Relaxed structures from a DFT study of an O vacancy near the interface of amorphous HfO2 on amorphous InGaZnO4

They can include metastable forms and reference structures, such as a clean host or a free molecule. Learned potentials proposed many of the starting structures, and made any amorphous part.

A reaction's end (Ga20H2Hf40In20O159Zn20, charge +2), relaxed in r2SCAN:
261
Lattice="11 0 0 0 11 0 0 0 26.3517" pbc="T T T"
O 7.905 1.027 0.039
O 6.07 8.396 0.089
In 1.721 9.333 0.237
O 4.375 5.707 0.433
O 5.186 0.09 0.469
Ga 0.873 4.346 0.724
O 3.438 8.278 0.666
O 10.372 5.602 0.844
In 9.535 2.163 0.898
Zn 5.226 2.03 1
O 0.208 7.971 1.124
O 7.636 9.782 1.525
Zn 6.972 7.507 1.598
O 7.176 5.44 1.679
In 4.837 9.581 1.828
In 1.888 1.056 1.927
In 9.697 9.563 1.868
O 0.746 10.304 1.861
O 0.762 2.854 1.992
O 1.829 5.379 2.005
Zn 7.263 0.6 2.059
O 3.664 2.172 2.215
Ga 8.998 5.525 2.196
In 3.63 6.606 2.187
O 6.639 2.44 2.326
O 8.78 7.464 2.309
Ga 0.655 6.799 2.496
O 9.233 3.684 2.615
O 9.247 0.879 2.657
O 5.34 7.758 2.78
O 3.207 10.465 2.847
Zn 2.956 3.793 2.918
Zn 6.179 4.217 2.887
O 1.999 7.841 3.151
O 5.851 10.876 3.401
O 4.511 4.916 3.487
O 10.448 5.949 3.636
Ga 1.627 9.632 3.587
Zn 4.239 0.958 3.726
Zn 8.163 2.462 3.821
In 0.097 3.869 3.781
O 10.32 9.297 3.942
O 1.221 0.633 4.099
O 7.613 6 4.53
In 9.093 7.608 4.521
In 10.188 0.388 4.595
O 1.983 3.993 4.607
In 5.749 7.16 4.739
Ga 6.83 10.375 4.849
O 6.78 3.251 5.009
O 3.65 6.807 5.03
O 7.252 8.638 5.002
O 8.174 0.658 5.242
O 10.149 2.666 5.168
O 3.736 1.772 5.407
O 2.074 9.464 5.458
In 3.618 4.786 5.595
Ga 7.236 4.798 5.864
Zn 5.46 2.146 6.037
In 2.02 0.643 6.087
Ga 2.993 8.04 6.169
O 5.971 0.103 6.331
O 5.597 5.536 6.367
O 9.899 7.549 6.486
O 10.968 10.794 6.511
O 4.744 8.501 6.747
Zn 0.357 8.854 6.746
Ga 10.586 3.1 6.904
Ga 7.762 0.979 7.085
O 8.332 4.908 7.343
O 0.069 4.805 7.39
O 1.797 7.513 7.451
Ga 4.877 10.172 7.492
O 0.976 1.98 7.577
Ga 9.739 6.118 7.583
O 6.476 2.25 7.699
O 3.157 4.43 7.663
Zn 5.633 7.001 7.683
O 9.198 2.188 7.778
O 3.16 10.831 7.761
Zn 1.684 5.712 8.111
O 8.513 10.639 8.104
In 10.435 0.47 8.475
Zn 2.217 2.794 8.728
O 7.255 7.281 8.68
O 0.591 9.6 8.837
In 7.754 3.524 8.877
O 5.801 10.432 9.036
O 4.531 6.5 9.191
Ga 4.266 4.612 9.287
O 10.315 6.643 9.341
In 7.608 9.217 9.25
Ga 2.369 10.084 9.272
Zn 5.516 1.404 9.399
O 3.986 2.723 9.513
O 6.115 4.547 10.002
Ga 10.935 8.311 9.995
O 3.653 8.986 10
O 2.401 5.538 10.074
O 7.145 2.073 10.307
O 9.192 3.988 10.317
O 1.97 0.385 10.457
O 10.013 0.965 10.524
In 6.327 6.667 10.537
Ga 3.196 7.23 10.496
O 1.406 2.974 10.636
O 9.32 8.988 10.556
Ga 9.668 5.68 10.811
O 1.406 7.967 11.085
O 6.532 8.806 11.072
Ga 4.965 9.862 11.1
O 4.981 0.703 11.228
In 3.242 1.816 11.434
In 8.116 0.772 11.497
In 10.492 2.856 11.512
Ga 1.834 4.542 11.585
O 8.197 6.398 11.642
Zn 0.533 0.128 11.658
Zn 6.51 3.33 11.73
O 4.537 6.799 11.813
O 0.012 5.029 11.91
O 3.573 3.939 11.991
In 8.812 8.482 12.549
O 10.929 9.65 12.701
O 4.39 9.488 12.84
Ga 4.27 5.352 12.892
O 7.463 2.135 13.044
Ga 1.05 8.134 12.965
O 10.766 1.489 13.085
O 6.024 4.645 13.083
O 8.086 10.509 13.064
O 2.58 0.967 13.25
O 2.16 6.478 13.329
O 10.458 7.177 13.322
O 1.371 3.773 13.531
Zn 7.452 5.974 13.464
Zn 5.71 8.53 13.708
O 7.393 7.789 13.882
Zn 10.098 10.748 14.013
H 9.869 4.161 14.143
Hf 0.35 5.506 14.115
Zn 3.272 10.322 14.101
H 7.848 3.88 14.341
Hf 1.393 2.018 14.452
O 1.898 8.727 14.598
Hf 7.288 0.911 14.692
O 4.231 5.435 14.76
O 7.648 4.614 14.971
O 5.487 2.186 15.194
Hf 5.628 4.124 15.339
Hf 3.074 7.132 15.27
O 4.822 8.129 15.435
O 0.521 0.193 15.469
O 8.796 10.761 15.478
O 8.402 2.261 15.731
O 5.926 10.743 15.712
O 1.694 5.644 15.799
O 10.234 5.856 15.822
O 2.808 2.458 15.896
O 0.077 2.679 15.983
O 3.147 10.653 16.004
Hf 9.39 4.09 16.234
Hf 9.901 1.046 16.577
Hf 4.444 1.069 16.644
Hf 1.322 9.682 16.678
O 7.553 7.712 16.921
Hf 6.012 9.032 16.96
O 2.422 7.836 17.108
O 10.79 8.189 17.072
O 5.625 4.447 17.25
Hf 0.613 6.365 17.404
Hf 1.777 3.253 17.524
O 10.939 4.287 17.687
O 8.328 4.684 17.798
O 10.298 10.531 17.839
O 5.914 1.532 18.016
O 5.175 7.537 18.093
Hf 9.024 8.664 18.128
O 9.339 1.963 18.307
O 3.501 2.265 18.297
Hf 6.798 6.129 18.251
O 7.489 10.009 18.262
O 4.831 10.149 18.356
O 2.09 10.259 18.369
O 2.141 5.111 18.535
O 1.017 1.907 18.72
Hf 3.521 8.531 19.032
Hf 5.271 3.241 19.167
Hf 9.847 3.742 19.336
O 10.599 6.128 19.295
O 8.155 7.195 19.307
Hf 6.304 0.262 19.67
Hf 9.872 0.407 19.687
Hf 2.599 0.807 19.736
O 5.797 5.289 19.736
O 1.673 7.76 19.673
O 10.011 9.053 19.915
O 6.86 2.53 20.193
Hf 1.411 5.766 20.342
O 4.601 1.264 20.374
O 8.577 4.751 20.441
O 3.03 9.921 20.602
O 8.159 0.05 20.662
O 0.612 0.167 20.695
O 0.408 4.053 20.72
O 4.248 7.611 20.681
O 9.75 2.178 20.792
O 4.183 3.804 20.79
Hf 9.286 6.608 20.956
Hf 0.798 9.095 21.057
O 2.305 2.017 21.385
O 6.016 9.929 21.398
Hf 4.662 5.714 21.599
O 0.172 7.033 21.737
Hf 7.557 3.58 21.794
Hf 0.43 2.266 21.923
O 7.986 7.81 21.883
O 2.543 5.907 21.974
Hf 4.16 2.331 22.333
O 6.508 5.224 22.289
Hf 4.214 9.213 22.266
Hf 7.924 9.774 22.33
O 10.109 9.575 22.524
O 2.112 8.671 22.591
O 4.051 0.22 22.834
O 8.941 5.531 22.804
O 6.19 2.433 22.883
O 5.108 7.386 23.095
O 4.162 4.285 23.209
O 8.742 2.882 23.284
O 0.631 0.827 23.463
O 0.444 3.421 23.545
Hf 1.55 6.949 23.452
Hf 7.245 6.731 23.566
O 8.521 0.125 23.935
O 7.256 8.788 24.063
O 3.28 2.12 24.302
Hf 9.699 4.417 24.382
Hf 10.394 10.428 24.359
O 3.974 9.261 24.505
O 6.125 0.312 24.571
Hf 7.331 1.982 24.589
O 0.095 6.028 24.572
O 2.963 6.324 24.692
Hf 4.131 0.236 24.872
O 5.904 5.841 24.894
O 0.62 8.634 24.874
Hf 1.218 2.051 25.031
Hf 3.998 4.339 25.178
O 8.518 6.349 25.199
Hf 4.584 7.413 25.326
O 8.242 3.601 25.636
O 5.572 3.07 25.735
Hf 10.168 7.288 25.85
Hf 7.269 10.011 25.773
O 10.794 0.787 25.915
O 10.752 3.325 25.932
O 9.294 9.249 25.871
O 2.264 3.688 26.024
O 2.387 0.396 26.122
Zn 6.82 4.791 26.256

A reaction's end (Ga20H2Hf40In20O159Zn20, charge +2), relaxed in r2SCAN:
261
Lattice="11 0 0 0 11 0 0 0 26.3517" pbc="T T T"
O 7.876 1.051 0.057
O 6.046 8.419 0.097
In 1.709 9.336 0.232
O 4.37 5.716 0.436
O 5.176 0.102 0.469
Ga 0.874 4.35 0.712
O 3.425 8.287 0.663
In 9.537 2.172 0.882
O 10.39 5.619 0.896
Zn 5.212 2.037 0.976
O 0.202 7.985 1.123
O 7.633 9.787 1.536
O 7.192 5.464 1.642
Zn 6.981 7.53 1.575
In 4.827 9.586 1.819
In 1.884 1.061 1.908
In 9.696 9.567 1.862
O 0.733 10.32 1.858
O 0.745 2.853 1.982
O 1.84 5.375 1.994
Zn 7.247 0.61 2.052
O 3.657 2.176 2.206
Ga 8.993 5.533 2.237
In 3.614 6.63 2.176
O 6.593 2.448 2.343
O 8.782 7.475 2.314
Ga 0.643 6.784 2.473
O 9.223 3.69 2.628
O 9.219 0.916 2.675
Zn 6.143 4.251 2.751
O 5.344 7.758 2.761
O 3.195 10.465 2.844
Zn 2.948 3.806 2.884
O 1.979 7.84 3.141
O 5.849 10.873 3.406
O 4.523 4.919 3.462
Ga 1.607 9.633 3.579
Zn 4.233 0.958 3.714
O 10.459 5.948 3.652
Zn 8.119 2.474 3.783
In 0.097 3.859 3.783
O 10.321 9.317 3.941
O 1.212 0.633 4.109
O 7.664 5.962 4.483
In 9.103 7.617 4.505
In 10.18 0.406 4.602
O 1.996 3.993 4.586
In 5.773 7.122 4.692
Ga 6.828 10.353 4.845
O 3.66 6.808 4.997
O 7.247 8.614 5.007
O 6.837 3.186 5.091
O 10.215 2.659 5.213
O 8.181 0.61 5.271
O 3.736 1.74 5.408
In 3.656 4.779 5.542
O 2.044 9.446 5.454
Ga 7.285 4.783 5.84
Zn 5.442 2.146 6.049
In 1.996 0.665 6.091
Ga 2.985 8.021 6.145
O 5.974 0.08 6.34
O 5.65 5.555 6.296
O 9.908 7.561 6.458
O 10.95 10.774 6.544
O 4.723 8.486 6.75
Zn 0.377 8.841 6.696
Ga 10.628 3.111 6.945
Ga 7.733 0.984 7.079
O 8.348 4.907 7.352
O 0.067 4.82 7.457
O 1.801 7.502 7.454
Ga 4.843 10.164 7.457
O 0.981 1.965 7.646
O 3.269 4.47 7.582
Ga 9.737 6.147 7.569
Zn 5.624 6.973 7.637
O 6.431 2.222 7.732
O 3.122 10.785 7.729
O 9.185 2.199 7.763
Zn 1.754 5.647 8.036
O 8.432 10.681 8.198
In 10.389 0.487 8.477
O 7.246 7.25 8.634
In 7.771 3.489 8.87
O 0.579 9.671 8.972
O 5.665 10.383 9.072
Zn 2.037 2.347 9.175
Ga 4.255 4.53 9.196
O 4.568 6.466 9.176
In 7.492 9.177 9.21
O 10.198 6.779 9.306
Ga 2.377 10.086 9.266
Zn 5.529 1.385 9.432
O 3.927 2.688 9.631
O 6.104 4.468 9.932
Ga 10.759 8.441 10.046
O 2.473 5.413 10.091
O 3.504 8.924 10.123
O 2.206 0.561 10.348
O 7.225 1.958 10.27
O 9.127 3.994 10.439
Ga 3.284 7.101 10.444
O 10.085 0.981 10.529
In 6.368 6.554 10.505
O 9.164 9.139 10.64
Ga 9.664 5.701 10.736
O 1.072 2.913 10.817
O 1.215 7.736 11.079
O 6.451 8.71 11.051
Ga 4.923 9.804 11.131
In 8.21 0.474 11.318
O 5.171 0.632 11.348
H 0.864 6.805 11.306
Zn 0.746 0.43 11.604
In 3.517 1.805 11.629
Ga 1.717 4.43 11.582
O 8.209 6.418 11.559
Zn 6.835 3.208 11.746
O 0.177 5.531 11.776
O 4.562 6.677 11.826
In 10.12 2.828 11.857
O 3.397 3.853 12.226
O 0.229 9.835 12.521
In 8.534 8.376 12.591
O 8.046 2.055 12.836
Ga 4.476 5.17 12.846
O 4.265 9.379 12.818
O 7.985 10.399 13.035
O 6.175 4.435 13.052
Ga 1.012 8.314 13.122
O 10.845 1.429 13.17
O 2.636 0.968 13.296
O 1.999 6.685 13.45
O 10.347 7.466 13.444
O 0.969 3.838 13.467
H 9.344 4.698 13.488
Zn 5.518 8.173 13.522
Zn 7.857 5.63 13.583
O 7.18 7.432 13.801
Zn 10.261 10.669 13.937
Hf 0.244 5.663 14.065
Zn 3.343 10.302 14.189
Hf 1.403 2.078 14.46
Hf 7.43 0.909 14.587
O 4.292 5.506 14.67
O 1.869 8.837 14.759
O 5.652 2.231 15.034
Hf 3.001 7.099 15.291
O 4.704 8.194 15.348
Hf 5.693 4.198 15.369
O 7.475 4.961 15.447
O 8.971 10.813 15.357
O 0.681 0.269 15.489
O 8.442 2.275 15.688
O 6.09 10.801 15.706
O 2.87 2.609 15.801
O 1.621 5.609 15.772
O 10.14 5.783 15.763
O 0.083 2.745 15.921
O 3.35 10.719 16.068
Hf 9.147 4.121 16.323
Hf 4.534 1.247 16.514
Hf 10.01 1.086 16.554
Hf 1.29 9.686 16.735
Hf 5.843 9.035 16.797
O 7.491 7.988 16.936
O 2.367 7.8 17.13
O 10.756 8.164 17.067
O 5.475 4.33 17.312
Hf 0.557 6.329 17.406
Hf 1.769 3.315 17.468
O 10.876 4.294 17.669
O 10.502 10.542 17.792
O 5.066 7.403 17.933
O 5.863 1.473 18.011
O 8.272 4.621 17.983
Hf 9.032 8.716 18.136
O 3.489 2.291 18.227
Hf 6.7 6.133 18.228
O 9.359 1.982 18.257
O 2.25 10.228 18.343
O 2.09 5.141 18.513
O 5.101 9.923 18.52
O 7.961 10.382 18.506
O 1.05 1.926 18.622
Hf 3.533 8.489 19.034
Hf 5.222 3.209 19.145
O 8.108 7.186 19.233
O 10.577 6.116 19.303
Hf 9.848 3.758 19.36
Hf 9.684 0.387 19.625
Hf 6.314 0.244 19.737
Hf 2.572 0.82 19.676
O 5.817 5.293 19.743
O 1.664 7.771 19.697
O 9.983 8.964 19.95
O 6.843 2.503 20.149
O 4.565 1.269 20.343
Hf 1.384 5.773 20.359
O 0.524 0.157 20.599
O 8.636 4.763 20.555
O 3.003 9.924 20.611
O 9.72 2.164 20.74
O 0.44 4.017 20.711
O 4.258 7.59 20.668
O 4.164 3.814 20.783
O 8.117 0.153 20.884
Hf 9.257 6.677 20.939
Hf 0.788 9.121 21.051
O 2.275 1.979 21.361
O 5.986 9.928 21.432
Hf 4.654 5.713 21.618
Hf 7.493 3.546 21.744
O 0.16 7.017 21.739
Hf 0.394 2.203 21.876
O 7.905 7.83 21.857
O 2.534 5.92 21.98
Hf 4.117 2.327 22.32
O 6.505 5.21 22.299
Hf 4.182 9.225 22.261
Hf 7.896 9.78 22.384
O 2.082 8.68 22.598
O 10.076 9.551 22.555
O 4.032 0.225 22.832
O 6.146 2.407 22.869
O 8.959 5.66 22.867
O 5.084 7.392 23.095
O 8.696 2.903 23.233
O 4.143 4.283 23.209
O 0.621 0.801 23.449
O 0.401 3.383 23.508
Hf 1.527 6.957 23.455
Hf 7.246 6.736 23.566
O 8.514 0.125 23.995
O 7.257 8.77 24.107
O 3.25 2.114 24.286
Hf 9.7 4.407 24.327
Hf 10.392 10.415 24.368
O 3.952 9.27 24.504
O 6.116 0.301 24.566
Hf 7.306 1.985 24.573
O 0.089 6.015 24.598
O 2.95 6.337 24.696
Hf 4.118 0.243 24.865
O 5.88 5.844 24.88
O 0.606 8.624 24.879
Hf 1.202 2.062 25.005
Hf 4.006 4.351 25.182
O 8.474 6.354 25.273
Hf 4.571 7.426 25.314
O 8.254 3.59 25.602
O 5.571 3.062 25.71
Hf 7.27 10.024 25.785
O 10.784 0.809 25.911
O 10.749 3.354 25.917
Hf 10.151 7.272 25.866
O 9.296 9.254 25.899
O 2.266 3.685 26.016
O 2.375 0.395 26.117
Zn 6.905 4.858 26.193

A reaction's end (Ga20H2Hf40In20O159Zn20, charge +2), relaxed in r2SCAN:
261
Lattice="11 0 0 0 11 0 0 0 26.3517" pbc="T T T"
O 7.878 1.034 0.035
O 6.074 8.393 0.119
In 1.74 9.31 0.26
O 5.196 0.077 0.458
O 4.416 5.691 0.455
Ga 0.902 4.338 0.73
O 3.461 8.264 0.679
In 9.517 2.178 0.879
O 10.404 5.6 0.908
Zn 5.257 2.018 0.992
O 0.228 7.97 1.141
O 7.646 9.787 1.542
Zn 6.996 7.513 1.623
O 7.203 5.442 1.702
In 4.863 9.576 1.836
In 1.914 1.055 1.922
In 9.719 9.581 1.871
O 0.773 10.304 1.868
O 0.804 2.86 2.004
O 1.862 5.373 2.013
Zn 7.287 0.606 2.076
O 3.695 2.172 2.209
Ga 9.017 5.525 2.249
In 3.658 6.6 2.205
O 6.658 2.443 2.328
O 8.809 7.472 2.316
Ga 0.677 6.786 2.502
O 9.279 0.873 2.632
O 9.255 3.677 2.634
O 5.364 7.759 2.802
O 3.235 10.463 2.847
Zn 2.986 3.784 2.94
Zn 6.181 4.218 2.874
O 2.02 7.835 3.161
O 5.873 10.882 3.41
O 4.53 4.918 3.507
Ga 1.656 9.63 3.59
Zn 4.262 0.964 3.725
O 10.473 5.949 3.663
Zn 8.181 2.473 3.831
In 0.135 3.872 3.785
O 10.348 9.317 3.943
O 1.264 0.641 4.095
O 7.642 6.019 4.527
In 9.125 7.633 4.523
In 10.228 0.411 4.58
O 2.019 3.997 4.63
In 5.781 7.177 4.763
Ga 6.864 10.391 4.851
O 6.808 3.261 5.025
O 7.284 8.656 5.014
O 3.685 6.821 5.051
O 8.207 0.682 5.222
O 10.203 2.665 5.171
O 3.775 1.782 5.409
O 2.115 9.47 5.462
In 3.64 4.805 5.626
Ga 7.268 4.817 5.86
Zn 5.492 2.16 6.05
In 2.061 0.654 6.083
Ga 3.04 8.059 6.19
O 6.021 0.12 6.344
O 5.632 5.549 6.387
O 9.945 7.576 6.471
O 0.014 10.807 6.49
Zn 0.408 8.865 6.74
O 4.797 8.505 6.775
Ga 10.641 3.118 6.904
Ga 7.81 1.001 7.073
O 8.383 4.928 7.32
O 0.136 4.829 7.354
O 1.85 7.536 7.474
Ga 4.935 10.185 7.507
O 1.031 1.999 7.586
Ga 9.803 6.132 7.553
O 9.24 2.193 7.745
O 6.516 2.266 7.715
O 3.199 4.473 7.715
Zn 5.665 6.998 7.723
O 3.219 10.839 7.745
O 8.547 10.643 8.08
Zn 1.717 5.744 8.16
In 10.475 0.478 8.437
Zn 2.296 2.783 8.738
O 7.311 7.262 8.686
O 0.652 9.648 8.83
In 7.802 3.554 8.866
O 5.859 10.441 9.058
In 7.665 9.2 9.221
O 4.63 6.506 9.287
O 10.438 6.715 9.274
Ga 2.43 10.102 9.262
Zn 5.629 1.452 9.423
Ga 4.302 4.634 9.357
O 4.06 2.751 9.537
Ga 10.992 8.376 10
O 3.716 8.987 9.972
O 9.414 4.071 10.051
O 6.168 4.518 10.119
O 2.496 5.563 10.155
O 7.304 2.104 10.32
O 2.091 0.461 10.402
O 10.091 0.968 10.473
O 9.359 9.015 10.546
In 6.439 6.638 10.585
Ga 3.266 7.262 10.57
O 1.516 3.023 10.667
Ga 9.739 5.741 10.706
Ga 5.021 9.907 11.045
O 1.466 8.014 11.078
O 6.577 8.806 11.074
O 5.072 0.742 11.216
In 10.543 2.881 11.328
In 8.189 0.689 11.463
In 3.342 1.846 11.459
Zn 0.673 0.247 11.633
O 8.293 6.386 11.588
Ga 1.913 4.571 11.664
Zn 6.557 3.308 11.817
O 0.042 5.096 11.866
O 4.643 6.807 11.935
O 3.669 3.954 12.069
In 8.688 8.385 12.486
H 8.928 3.989 12.691
O 4.333 9.522 12.749
O 0.089 9.806 12.654
H 8.682 3.315 12.927
Ga 1.06 8.265 12.948
O 10.72 1.607 13.023
O 7.269 1.889 12.988
Ga 4.524 5.287 12.953
O 8.192 10.412 13.019
O 2.557 1.028 13.244
O 6.231 4.604 13.325
O 2.102 6.597 13.326
O 10.45 7.344 13.316
Zn 5.549 8.282 13.444
O 1.331 3.87 13.538
O 7.269 7.69 13.818
Zn 10.049 10.759 13.917
Hf 0.295 5.607 13.981
Zn 7.724 5.902 14.099
Zn 3.277 10.35 14.072
Hf 1.302 2.062 14.413
O 1.862 8.804 14.639
Hf 7.18 0.907 14.714
O 9.491 5.135 14.704
O 4.095 5.41 14.777
O 5.472 2.21 15.197
Hf 2.94 7.122 15.221
O 4.696 8.114 15.269
O 0.504 0.237 15.424
O 8.77 10.829 15.439
Hf 5.536 4.182 15.491
O 8.259 2.324 15.725
O 5.849 10.738 15.734
O 1.281 5.915 15.785
O 2.704 2.533 15.871
O 10.954 2.709 15.932
O 7.188 5.186 15.936
O 3.139 10.693 15.985
Hf 9.073 4.051 16.339
Hf 9.882 1.044 16.547
Hf 4.354 1.185 16.592
Hf 1.299 9.742 16.655
Hf 5.797 8.931 16.766
O 7.511 8.02 16.918
O 2.433 7.879 17.111
O 10.718 8.12 17.094
O 5.179 4.201 17.396
Hf 1.646 3.303 17.488
O 10.819 4.524 17.481
Hf 0.79 6.534 17.726
O 10.459 10.562 17.818
O 5.07 7.342 17.917
O 5.745 1.418 18.041
O 8.292 4.573 18.085
O 9.308 2.052 18.225
Hf 6.732 6.031 18.173
Hf 9.006 8.712 18.159
O 3.33 2.184 18.282
O 2.178 10.284 18.319
O 5.058 9.878 18.486
O 2.112 5.045 18.58
O 7.961 10.409 18.564
O 0.867 2.084 18.773
Hf 3.545 8.473 19.027
Hf 5.11 3.152 19.187
O 8.105 7.121 19.193
Hf 9.906 3.839 19.339
O 10.62 5.996 19.406
Hf 9.624 0.496 19.607
O 1.626 7.625 19.554
Hf 2.483 0.8 19.729
O 5.837 5.19 19.729
Hf 6.276 0.232 19.753
O 9.987 8.742 19.975
O 6.774 2.415 20.14
O 4.483 1.233 20.376
Hf 1.448 5.673 20.508
O 0.433 0.122 20.595
O 8.679 4.743 20.605
O 4.233 7.545 20.648
O 2.942 9.868 20.585
O 9.645 2.234 20.743
O 4.058 3.813 20.807
O 0.455 3.998 20.821
O 8.115 0.152 20.916
Hf 9.275 6.684 20.952
Hf 0.722 9.085 21.078
O 2.212 1.932 21.428
O 5.964 9.908 21.425
Hf 4.704 5.677 21.631
Hf 7.515 3.465 21.693
O 0.221 6.971 21.767
O 7.883 7.821 21.843
Hf 0.327 2.189 21.919
O 2.594 5.93 22.081
Hf 4.09 2.299 22.344
O 6.554 5.157 22.295
Hf 4.158 9.188 22.269
Hf 7.871 9.762 22.392
O 10.112 9.502 22.547
O 2.07 8.674 22.592
O 4.012 0.179 22.836
O 6.136 2.369 22.844
O 9.011 5.715 22.9
O 5.099 7.361 23.078
O 4.181 4.257 23.232
O 8.681 2.911 23.252
O 0.603 0.78 23.464
O 0.388 3.362 23.542
Hf 1.54 6.973 23.531
Hf 7.269 6.708 23.567
O 8.53 0.085 23.983
O 7.266 8.739 24.118
O 3.25 2.076 24.291
Hf 9.696 4.408 24.358
Hf 10.392 10.39 24.386
O 6.125 0.274 24.547
O 3.96 9.231 24.502
Hf 7.272 1.994 24.584
O 0.107 5.998 24.638
O 2.969 6.328 24.746
Hf 4.125 0.211 24.873
O 5.903 5.822 24.884
O 0.628 8.6 24.9
Hf 1.204 2.037 25.025
Hf 4.029 4.338 25.203
O 8.483 6.315 25.303
Hf 4.606 7.407 25.337
O 8.255 3.579 25.631
O 5.581 3.018 25.694
Hf 7.279 10.013 25.796
O 10.786 0.783 25.918
O 10.761 3.338 25.943
Hf 10.158 7.252 25.903
O 9.307 9.232 25.911
O 2.28 3.67 26.013
O 2.388 0.371 26.122
Zn 6.931 4.882 26.239
